Relaxed structures from a DFT study of atomic H adsorbed on AlN(10-10), with one NH2 on each top Al and one H on each top N

They can include metastable forms and reference structures, such as a clean host or a free molecule. Learned potentials proposed many of the starting structures, and made any amorphous part.

A slab (Al48H37N60, net moment 1 μB), relaxed in r2SCAN+rVV10 with the first 72 atoms held:
145
Lattice="10.556 0 0 -4.6852 8.7729 0 0 0 31" pbc="T T F"
H 1.182 0.505 5
H 3.92 1.971 5
H 6.657 3.428 5
H -1.161 4.895 5
H 1.577 6.352 5
H 4.315 7.818 5
H 2.739 0.37 5.476
H 5.476 1.83 5.475
H 8.215 3.294 5.476
H 0.396 4.754 5.475
H 3.135 6.218 5.476
H 5.872 7.679 5.476
N 1.778 0.233 5.77
N 4.515 1.695 5.77
N 7.253 3.156 5.771
N -0.566 4.62 5.77
N 2.173 6.081 5.771
N 4.91 7.544 5.77
H 8.093 1.277 6.665
H 0.274 2.738 6.665
H 3.012 4.201 6.665
H 5.75 5.662 6.665
H -2.068 7.125 6.665
H 0.67 8.586 6.665
Al 1.391 0.721 7.49
Al 4.128 2.183 7.49
Al 6.866 3.645 7.49
Al -0.952 5.107 7.49
Al 1.786 6.569 7.49
Al 4.524 8.031 7.49
N 8.298 0.921 7.607
N 0.48 2.384 7.607
N 3.218 3.846 7.607
N 5.955 5.308 7.607
N -1.863 6.77 7.607
N 0.875 8.232 7.607
N 3.023 0.95 8.423
N 5.761 2.412 8.423
N -2.057 3.875 8.423
N 0.681 5.337 8.423
N 3.418 6.799 8.423
N -4.4 8.261 8.423
Al 6.633 0.752 8.457
Al 9.371 2.214 8.457
Al 1.553 3.676 8.457
Al 4.29 5.138 8.457
Al 7.028 6.6 8.457
Al -0.79 8.062 8.457
Al 0.003 0.001 10.213
N 6.924 0.212 10.232
Al 2.741 1.463 10.213
N -0.894 1.674 10.232
Al 5.479 2.925 10.213
N 1.843 3.136 10.232
Al -2.339 4.387 10.213
N 4.581 4.598 10.232
Al 0.398 5.849 10.213
N -3.237 6.06 10.232
Al 3.136 7.311 10.213
N -0.499 7.522 10.232
Al 5.278 0.001 11.131
N 1.648 0.213 11.116
Al 8.016 1.463 11.131
N 4.386 1.676 11.116
Al 0.198 2.925 11.131
N 7.124 3.138 11.116
Al 2.936 4.387 11.131
N -0.695 4.6 11.116
Al 5.673 5.849 11.131
N 2.043 6.062 11.116
Al -2.145 7.311 11.131
N 4.781 7.524 11.116
Al 1.369 0.733 12.903
N 8.294 0.944 12.92
Al 4.109 2.196 12.905
N 0.476 2.408 12.92
Al 6.845 3.654 12.908
N 3.216 3.87 12.922
Al -0.973 5.118 12.907
N 5.951 5.327 12.922
Al 1.766 6.579 12.907
N -1.867 6.792 12.921
Al 4.501 8.04 12.905
N 0.874 8.254 12.919
Al 6.649 0.731 13.825
N 3.018 0.943 13.8
Al -1.17 2.195 13.821
N 5.754 2.407 13.812
Al 1.569 3.659 13.822
N -2.066 3.87 13.813
Al 4.309 5.116 13.831
N 0.67 5.332 13.811
Al 7.042 6.575 13.816
N 3.411 6.788 13.807
Al -0.77 8.045 13.812
N -4.405 8.249 13.799
Al 10.535 0.023 15.567
N 6.925 0.211 15.612
Al 2.732 1.496 15.571
N -0.89 1.679 15.606
Al 5.461 2.939 15.591
N 1.854 3.147 15.609
Al 8.204 4.398 15.591
N 4.597 4.604 15.628
Al 0.387 5.87 15.589
N -3.227 6.061 15.622
Al 3.123 7.331 15.584
N -0.497 7.529 15.611
N 1.651 0.202 16.411
N 4.389 1.648 16.433
N 7.131 3.108 16.44
N -0.687 4.576 16.442
N 2.049 6.043 16.43
N 4.793 7.504 16.424
Al 8.041 1.427 16.549
Al 0.227 2.896 16.541
Al -2.138 7.331 16.464
Al 2.955 4.374 16.559
Al 5.685 5.846 16.561
Al 0.615 8.763 16.557
H 1.415 0.568 17.346
H 4.178 2.016 17.374
H 7.004 3.365 17.424
H -0.812 4.811 17.434
H 1.849 6.347 17.39
H 4.565 7.889 17.355
N 8.4 0.88 18.245
N 0.592 2.366 18.247
N 3.305 3.866 18.275
N 0.843 8.227 18.286
N 6.054 5.642 18.356
N -2.002 7.038 18.384
H 9.326 1.064 18.617
H 1.547 2.465 18.576
H -2.858 6.474 18.626
H 1.789 8.152 18.645
H 4.2 4.157 18.653
H -1.156 6.582 18.738
H 6.352 4.784 18.812
H -2.076 7.919 18.907
H 7.736 1 18.998
H -0.014 2.613 19.02
H 2.622 4.035 19.004
H 5.411 6.094 19.003
H 0.298 8.649 19.03

A slab (Al48H37N60, net moment 1 μB), relaxed in r2SCAN+rVV10 with the first 72 atoms held:
145
Lattice="10.556 0 0 -4.6852 8.7729 0 0 0 31" pbc="T T F"
H 1.182 0.505 5
H 3.92 1.971 5
H 6.657 3.428 5
H -1.161 4.895 5
H 1.577 6.352 5
H 4.315 7.818 5
H 2.739 0.37 5.476
H 5.476 1.83 5.475
H 8.215 3.294 5.476
H 0.396 4.754 5.475
H 3.135 6.218 5.476
H 5.872 7.679 5.476
N 1.778 0.233 5.77
N 4.515 1.695 5.77
N 7.253 3.156 5.771
N -0.566 4.62 5.77
N 2.173 6.081 5.771
N 4.91 7.544 5.77
H 8.093 1.277 6.665
H 0.274 2.738 6.665
H 3.012 4.201 6.665
H 5.75 5.662 6.665
H -2.068 7.125 6.665
H 0.67 8.586 6.665
Al 1.391 0.721 7.49
Al 4.128 2.183 7.49
Al 6.866 3.645 7.49
Al -0.952 5.107 7.49
Al 1.786 6.569 7.49
Al 4.524 8.031 7.49
N 8.298 0.921 7.607
N 0.48 2.384 7.607
N 3.218 3.846 7.607
N 5.955 5.308 7.607
N -1.863 6.77 7.607
N 0.875 8.232 7.607
N 3.023 0.95 8.423
N 5.761 2.412 8.423
N -2.057 3.875 8.423
N 0.681 5.337 8.423
N 3.418 6.799 8.423
N -4.4 8.261 8.423
Al 6.633 0.752 8.457
Al 9.371 2.214 8.457
Al 1.553 3.676 8.457
Al 4.29 5.138 8.457
Al 7.028 6.6 8.457
Al -0.79 8.062 8.457
Al 0.003 0.001 10.213
N 6.924 0.212 10.232
Al 2.741 1.463 10.213
N -0.894 1.674 10.232
Al 5.479 2.925 10.213
N 1.843 3.136 10.232
Al -2.339 4.387 10.213
N 4.581 4.598 10.232
Al 0.398 5.849 10.213
N -3.237 6.06 10.232
Al 3.136 7.311 10.213
N -0.499 7.522 10.232
Al 5.278 0.001 11.131
N 1.648 0.213 11.116
Al 8.016 1.463 11.131
N 4.386 1.676 11.116
Al 0.198 2.925 11.131
N 7.124 3.138 11.116
Al 2.936 4.387 11.131
N -0.695 4.6 11.116
Al 5.673 5.849 11.131
N 2.043 6.062 11.116
Al -2.145 7.311 11.131
N 4.781 7.524 11.116
Al 1.37 0.733 12.904
N 8.294 0.944 12.92
Al 4.109 2.196 12.905
N 0.476 2.408 12.92
Al 6.845 3.654 12.908
N 3.216 3.87 12.922
Al -0.973 5.118 12.907
N 5.951 5.327 12.922
Al 1.766 6.579 12.907
N -1.867 6.792 12.921
Al 4.5 8.04 12.905
N 0.874 8.254 12.92
Al 6.649 0.731 13.825
N 3.018 0.943 13.801
Al -1.17 2.195 13.82
N 5.754 2.407 13.812
Al 1.569 3.659 13.822
N -2.066 3.87 13.812
Al 4.308 5.116 13.831
N 0.669 5.332 13.81
Al 7.042 6.575 13.816
N 3.411 6.788 13.807
Al -0.771 8.045 13.812
N -4.406 8.249 13.799
Al 10.535 0.024 15.567
N 6.925 0.212 15.612
Al 2.731 1.496 15.572
N -0.891 1.679 15.605
Al 5.46 2.94 15.591
N 1.854 3.147 15.608
Al 8.204 4.398 15.59
N 4.597 4.604 15.628
Al 0.388 5.869 15.589
N -3.227 6.061 15.622
Al 3.122 7.33 15.583
N -0.498 7.529 15.611
N 1.651 0.202 16.411
N 4.388 1.648 16.434
N 7.131 3.109 16.44
N -0.687 4.575 16.442
N 2.05 6.042 16.429
N 4.792 7.505 16.423
Al 8.041 1.429 16.548
Al 0.227 2.895 16.541
Al -2.139 7.331 16.465
Al 2.954 4.374 16.559
Al 5.684 5.846 16.56
Al 0.615 8.762 16.557
H 1.414 0.568 17.347
H 4.178 2.013 17.376
H 7.005 3.367 17.423
H -0.811 4.81 17.434
H 1.845 6.357 17.386
H 4.564 7.885 17.356
N 8.4 0.887 18.247
N 0.596 2.363 18.245
N 3.301 3.866 18.276
N 0.863 8.217 18.279
N 6.051 5.648 18.356
N -2.002 7.035 18.386
H 9.333 1.053 18.61
H 1.548 2.475 18.576
H -2.869 6.485 18.627
H 1.814 8.186 18.632
H 4.201 4.144 18.652
H -1.168 6.558 18.74
H 6.35 4.79 18.812
H -2.06 7.915 18.913
H 7.746 1.041 19.004
H -0.015 2.6 19.017
H 2.623 4.049 19.006
H 5.404 6.097 19.002
H 0.3 8.594 19.033
